Relaxed structures: amorphous Al53Si40La7 oxide

A learned potential made each cell by melting and quenching, and set its density. DFT then relaxed only the atoms.

A cell of the glass (Al16La2O51Si12), relaxed in r2SCAN:
81
Lattice="10.252 0 0 0 10.252 0 0 0 10.252" pbc="T T T"
Al 9.315 9.186 0.14
Al 1.285 0.91 0.627
O 0.98 2.604 0.557
Al 6.244 5.779 0.793
La 1.036 6.722 0.75
Al 3.982 3.354 1.031
O 9.152 7.728 1.126
Al 4.78 8.602 1.149
O 7.711 4.86 1.187
O 3.567 7.337 1.171
O 10.082 0.056 1.295
O 4.862 4.919 1.375
O 6.262 7.45 1.462
O 2.534 4.346 1.738
O 2.417 0.36 1.794
Si 1.05 3.564 1.839
O 10.203 4.782 1.866
O 4.395 2.083 2.154
Al 7.83 7.688 2.273
Al 3.635 5.955 2.356
O 4.513 9.597 2.742
Si 3.579 0.861 2.793
Al 8.645 4.732 2.828
O 1.998 6.577 2.954
Al 9.714 9.942 3.018
O 0.774 2.615 3.076
O 7.977 9.27 3.102
O 8.144 6.38 3.435
O 8.085 3.219 3.644
O 0.385 8.584 3.603
O 4.577 6.518 3.855
Si 1.615 7.666 4.111
Al 4.505 8.337 4.11
O 9.394 0.838 4.289
O 3.004 1.382 4.26
Al 9.761 2.618 4.281
O 6.548 1.005 4.491
O 9.885 4.507 4.523
O 2.867 8.497 4.647
Si 7.198 9.818 4.564
Al 6.7 2.778 4.812
O 5.489 4.042 4.834
O 6.11 8.603 4.766
O 0.941 6.648 5.226
O 2.155 3.986 5.252
Si 0.882 4.999 5.414
Al 4.92 5.543 5.419
Si 2.279 2.275 5.471
La 8.479 7.067 5.631
O 0.658 1.991 5.665
O 8.351 9.359 5.693
Al 9.797 0.471 6.131
O 7.368 2.761 6.423
O 3.551 6.145 6.448
O 6.299 6.205 6.611
O 3.07 1.928 6.818
O 0.71 9.605 6.844
O 0.151 5.147 6.889
O 9.028 1.12 7.54
Si 7.675 1.956 7.786
Si 3.165 6.774 7.875
O 2.642 8.315 8.03
Si 6.082 6.761 8.143
O 6.63 8.289 8.15
O 6.493 0.818 8.158
O 1.342 3.337 8.301
Si 0.777 4.778 8.338
Si 1.411 9.381 8.256
Al 2.65 2.208 8.491
O 1.977 5.913 8.689
O 4.568 6.678 8.715
O 7.842 3.041 9.004
O 1.83 0.537 9.113
Si 6.486 9.72 9.06
O 6.875 5.823 9.292
O 9.854 5.179 9.402
O 0.418 8.663 9.377
O 3.72 2.781 9.704
Al 8.23 4.524 9.731
O 5.188 9.518 10.006
O 7.808 9.744 9.957

A cell of the glass (Al16La2O51Si12), relaxed in r2SCAN:
81
Lattice="10.252 0 0 0 10.252 0 0 0 10.252" pbc="T T T"
O 7.951 1.025 0.035
O 4.268 1.862 0.175
Si 7.928 7.033 0.321
O 1.997 8.711 0.576
Al 1.461 0.227 0.733
La 5.93 9.789 0.704
O 0.022 2.545 0.988
Al 9.369 4.213 1.197
O 8.016 5.682 1.228
O 4.243 8.084 1.215
O 4.97 5.364 1.282
O 7.988 8.398 1.271
O 10.124 10.173 1.409
Al 8.966 1.471 1.501
Si 3.694 1.9 1.69
O 2.321 6.362 1.658
Si 2.756 7.894 1.824
O 8.092 3.097 1.918
O 2.527 0.852 1.953
O 3.432 3.387 2.213
Al 3.4 5.114 2.204
Al 9.181 9.07 2.41
O 10.153 5.043 2.516
O 5.01 1.2 2.553
La 6.708 4.585 2.837
O 8.399 0.489 3.02
O 9.664 7.638 3.34
O 2.623 8.518 3.313
Si 9.898 6.054 3.715
O 3.525 5.574 3.906
Si 5.36 1.557 4.117
O 6.632 2.553 4.102
Al 7.998 1.421 4.523
O 8.506 5.442 4.547
O 4.967 8.341 4.607
O 0.898 5.822 4.741
O 6.291 0.327 4.801
Si 3.33 8.583 4.757
O 4.103 2.053 4.904
Si 2.479 5.764 5.111
O 8.813 2.935 5.456
Si 6.056 9.115 5.586
O 3.03 9.897 5.618
O 2.581 7.406 5.673
O 9.055 0.524 5.756
O 7.595 8.599 5.781
Al 2.87 1.418 5.944
Si 8.317 4.501 5.943
O 1.302 2.03 6.003
O 6.777 4.404 6.4
O 2.855 4.955 6.402
Al 9.957 1.987 6.465
Si 8.788 9.369 6.635
O 10.139 8.522 6.79
O 5.378 9.279 6.98
O 9.304 4.994 7.078
Al 1.406 7.729 7.187
O 3.509 1.213 7.581
Al 3.903 9.78 7.708
Al 6.046 3.735 7.916
O 8.182 10.017 8.014
O 6.895 2.171 8.115
Al 2.892 4.956 8.15
O 1.289 6.244 8.133
O 2.613 8.595 8.092
O 9.569 1.999 8.243
O 4.292 3.671 8.187
Al 9.88 5.69 8.579
Si 8.096 1.282 8.683
Al 3.27 2.303 8.979
O 2.017 3.646 8.99
O 6.317 4.852 9.243
O 3.934 6.331 9.237
O 8.96 6.983 9.356
O 4.485 9.475 9.36
O 1.671 1.28 9.592
Al 0.565 2.779 9.557
O 9.855 4.383 9.736
Al 3.395 8.106 9.67
Si 5.372 5.877 10.006
O 6.339 7.228 10.107

A cell of the glass (Al16La2O51Si12), relaxed in r2SCAN:
81
Lattice="10.252 0 0 0 10.252 0 0 0 10.252" pbc="T T T"
O 0.27 8.93 0.121
O 6.084 0.655 0.402
Al 6.49 6.689 0.532
O 8.568 0.728 0.628
Al 3.293 5.902 0.583
Al 0.191 7.118 0.572
Al 8.946 2.504 0.804
O 4.819 6.634 0.847
O 7.185 8.443 0.938
O 1.755 6.623 1.154
Si 7.364 10.086 1.296
O 0.241 1.849 1.51
Al 10.211 0.027 1.563
Al 5.006 0.908 1.834
O 3.67 10.152 1.752
O 8.103 3.45 2.017
O 3.172 4.848 2.076
O 7.223 6.132 2.089
O 9.573 6.822 2.114
O 4.823 2.559 2.282
O 0.237 4.417 2.455
Al 8.083 7.717 2.454
O 8.748 9.521 2.495
Al 8.748 5.039 2.645
Al 1.54 5.603 2.62
O 1.218 9.642 2.553
O 6.539 0.329 2.684
Si 2.773 9.473 2.927
Al 0.728 2.754 2.993
Si 3.762 3.583 3.006
O 3.315 7.981 3.192
O 2.411 2.848 3.417
La 5.117 6.723 3.675
O 7.179 8.139 3.92
La 6.816 2.943 4.106
O 4.766 4.306 4.056
Al 7.849 9.732 4.138
O 10 2.128 4.234
O 3.071 0.138 4.265
O 1.6 5.767 4.305
O 8.219 4.936 4.373
O 7.721 0.971 5.027
O 9.483 9.552 5.314
Al 9.461 1.107 5.456
Si 2.08 6.488 5.631
O 3.694 6.643 5.617
Si 3.169 0.588 5.784
O 1.301 7.902 5.766
O 4.175 1.834 5.953
Al 8.01 5.724 5.976
O 6.299 6.087 6.049
O 9.037 7.104 6.196
Si 10.06 8.306 6.246
O 1.647 1.002 6.358
O 6.664 3.11 6.618
O 3.652 9.546 6.637
Al 4.81 6.131 6.885
O 1.768 5.599 6.984
O 9.641 1.989 7.061
Al 4.99 2.854 7.112
O 4.114 4.449 7.301
O 8.522 4.699 7.455
Si 0.967 1.801 7.601
Al 8.034 2.748 7.753
O 0.025 8.893 7.762
O 1.751 3.156 7.929
Si 2.556 4.574 7.954
O 4.432 7.33 8.078
Si 3.951 8.86 8.073
O 7.339 1.232 8.405
O 4.89 2.1 8.691
O 5.2 9.705 8.672
O 0.923 0.826 8.909
O 2.515 8.941 8.903
Si 0.973 9.438 8.941
Si 5.892 0.883 8.992
Si 8.601 5.109 9.055
O 2.788 5.055 9.438
O 8.699 3.443 9.499
O 7.205 5.791 9.495
O 9.805 6.01 9.627

A cell of the glass (Al16La2O51Si12), relaxed in r2SCAN:
81
Lattice="10.252 0 0 0 10.252 0 0 0 10.252" pbc="T T T"
O 3.693 7.441 0.044
Al 2.97 5.835 0.139
O 8.834 4.561 0.282
Al 5.429 7.382 0.307
O 6.078 8.975 0.51
La 9.801 0.396 0.564
O 4.036 4.65 0.823
Al 4.422 2.818 0.884
O 1.335 6.125 0.86
O 2.038 0.517 0.962
O 6.107 3.285 1.122
Al 7.911 3.363 1.35
O 4.738 0.868 1.587
Si 5.895 9.959 1.771
O 9.486 6.567 1.879
Al 5.593 4.864 1.964
O 5.363 6.685 2.018
O 7.373 0.227 2.211
Si 0.798 6.856 2.246
Al 3.052 0.904 2.317
O 3.2 2.702 2.289
O 7.386 4.981 2.312
O 1.076 8.436 2.329
O 8.544 2.353 2.716
Si 8.313 6.13 2.976
O 5.31 9.09 3.034
O 9.814 0.087 3.132
O 7.488 7.524 3.167
Si 5.873 7.604 3.318
Si 8.351 0.888 3.399
O 4.938 4.283 3.478
O 1.345 6.145 3.562
Si 0.896 9.502 3.589
O 2.171 0.246 3.657
Si 3.704 3.333 3.772
O 8.974 5.637 4.312
O 3.909 1.983 4.59
O 2.566 4.176 4.562
O 5.487 7.088 4.749
O 7.959 0.521 4.895
O 0.857 8.655 4.937
Si 1.893 5.562 4.969
O 2.953 6.699 5.592
Al 2.922 1.114 5.729
Al 2.182 8.385 6.028
O 3.379 9.668 5.962
O 1.267 1.422 6.217
O 0.882 5.34 6.228
Al 4.747 6.729 6.239
La 8.585 5.972 6.478
Al 7.917 9.867 6.456
O 8.606 8.202 6.735
O 5.96 5.675 6.992
O 6.309 9.904 7.087
O 4.062 1.453 7.217
O 9.448 0.094 7.378
Si 0.226 1.364 7.446
Al 4.612 9.786 7.351
O 2.79 3.675 7.536
O 4.33 7.869 7.476
O 1.475 8.297 7.638
O 9.522 2.673 7.661
Al 1.544 4.84 7.818
Si 3.968 2.791 8.121
Al 9.899 8.415 8.068
O 7.779 4.369 8.278
Si 6.241 4.955 8.433
O 5.292 3.643 8.478
O 9.699 6.653 8.565
O 2.481 6.047 8.706
Al 2.981 7.912 8.662
O 1.059 1.155 8.845
O 3.491 9.688 8.846
Si 9.054 3.511 9.064
O 0.362 4.33 9.051
Al 2.574 0.706 9.58
O 6.09 6.026 9.641
O 3.625 2.191 9.651
O 9.845 8.902 9.742
O 8.539 2.307 10.095
Al 10.002 5.798 10.058

A cell of the glass (Al16La2O51Si12), relaxed in r2SCAN:
81
Lattice="10.252 0 0 0 10.252 0 0 0 10.252" pbc="T T T"
O 1.852 0.04 0.497
O 7.47 5.771 0.465
O 7.236 10.067 0.499
O 0.133 6.227 0.65
O 5.418 3.838 0.726
Al 8.854 9.407 0.677
O 5.345 1.28 0.973
O 4.609 8.798 1.069
Al 4.27 7.125 1.173
Al 5.783 9.865 1.633
O 2.657 6.611 1.713
Si 5.544 2.716 1.835
O 8.268 8.045 1.802
Si 1.123 6.219 1.864
Si 1.287 0.318 1.993
Al 7.217 6.59 2.035
O 10.046 9.792 2.05
O 1.146 1.952 2.068
O 6.977 2.603 2.544
O 5.487 6.694 2.451
O 0.945 4.79 2.798
O 4.368 2.903 2.943
Al 9.426 8.407 3.089
Si 0.829 3.11 3.154
O 0.497 7.164 3.18
O 2.186 9.958 3.153
O 6.119 9.664 3.338
O 8.033 5.855 3.359
O 9.626 2.859 3.704
Al 7.941 2.603 3.976
O 2.046 3.09 4.216
Si 3.64 2.762 4.384
Al 0.835 5.86 4.444
O 8.522 9.07 4.385
Si 7.155 9.894 4.572
La 4.499 7.568 4.669
Al 2.449 0.138 4.821
O 7.38 1.205 4.941
O 3.797 1.258 4.922
Si 8.14 5.396 4.892
O 7.514 3.891 5.119
O 2.419 5.96 5.086
O 9.699 5.463 5.325
O 0.892 0.6 5.477
O 4.242 3.818 5.483
O 7.246 6.374 5.831
O 2.888 8.973 5.768
O 6.256 9.222 5.826
Al 3.311 5.1 6.342
O 4.434 6.417 6.696
Si 0.785 1.408 6.838
O 2.006 2.467 6.894
La 6.156 2.694 6.93
O 0.503 8.029 7.247
O 9.641 1.981 7.341
Al 2.042 8.836 7.361
O 8.289 9.052 7.45
Si 6.683 9.169 7.421
Al 7.166 6.297 7.544
O 2.831 4.605 7.941
O 6.155 7.742 8.04
O 1.364 0.262 8.051
O 6.03 0.157 8.178
O 4.369 2.471 8.233
Si 2.852 3.007 8.198
O 6.463 4.875 8.238
Si 9.457 8.135 8.156
Al 4.42 7.132 8.342
O 8.734 6.631 8.387
O 3.168 8.245 8.477
O 7.339 2.239 9.027
Al 9.083 2.452 8.97
O 9.433 4.038 9.412
O 1.996 2.386 9.457
Si 1.219 0.964 9.592
O 9.691 8.699 9.625
Al 6.374 0.993 9.707
O 9.893 1.169 9.929
Al 6.016 5.034 9.939
Al 9.094 5.597 9.906
O 4.754 6.312 9.891

A cell of the glass (Al16La2O51Si12), relaxed in r2SCAN:
81
Lattice="10.252 0 0 0 10.252 0 0 0 10.252" pbc="T T T"
O 6.633 8.289 0.528
O 5.419 0.474 0.736
O 9.995 1.23 1.05
O 8.513 3.407 1.02
O 5.884 5.553 1.025
Si 0.687 7.145 1.078
Si 3.829 0.01 1.156
O 3.727 8.664 1.175
O 0.736 8.78 1.198
Al 2.247 4.619 1.349
O 0.802 3.695 1.575
Si 9.824 2.704 1.734
La 5.302 2.931 1.748
O 2.083 6.451 1.7
O 9.712 6.566 1.947
Si 10.18 10.068 1.889
O 8.701 9.549 2.212
Al 7.186 8.757 2.26
Al 3.286 7.597 2.466
O 3.432 0.654 2.575
O 3.361 4.2 2.691
Al 5.931 6.079 2.682
O 7.421 7.076 2.927
O 0.826 0.369 3.135
O 4.565 6.853 3.278
O 9.436 2.46 3.383
Si 8.928 6.477 3.352
O 6.091 9.431 3.397
O 6.118 4.573 3.542
O 5.777 1.766 3.649
O 8.73 4.997 3.883
O 2.448 8.356 3.86
Al 2.419 10.182 3.928
Si 5.507 0.335 4.334
Si 2.941 4.182 4.314
O 1.853 3.033 4.422
O 9.667 7.303 4.479
Al 0.569 1.906 4.577
Al 8.592 3.499 4.638
O 2.471 5.631 4.895
O 3.972 10.166 4.934
Si 5.778 4.328 5.103
O 4.285 3.714 5.166
Al 2.627 7.314 5.312
O 1.316 0.53 5.422
O 7.049 3.377 5.601
O 6.032 0.222 5.949
O 9.793 2.984 5.856
O 5.798 5.616 6.118
Al 9.873 7.322 6.172
O 1.294 8.012 6.346
O 4.128 7.672 6.481
Al 4.488 9.585 6.628
O 8.719 8.478 6.78
Al 1.272 9.774 6.851
Al 10.222 3.96 7.335
O 9.802 5.808 7.267
Si 4.877 6.347 7.268
O 2.905 10.089 7.415
La 6.693 1.906 7.567
O 3.81 5.247 7.807
O 1.587 3.794 7.925
O 0.027 10.096 8.021
O 3.953 2.552 8.215
Si 8.92 9.234 8.203
O 5.114 10.183 8.382
O 8.968 3.416 8.508
Si 3.08 3.949 8.529
O 5.76 6.919 8.49
Al 3.549 0.886 8.664
O 7.667 10.202 8.746
Al 9.46 6.411 8.947
O 8.934 8.019 9.262
O 6.597 3.157 9.579
O 8.017 5.536 9.641
Al 6.23 9.708 9.742
Si 8.039 3.859 9.773
O 0.639 6.382 9.913
Al 6.522 6.603 10.045
O 2.96 0.72 10.247
O 3.117 4.162 10.152
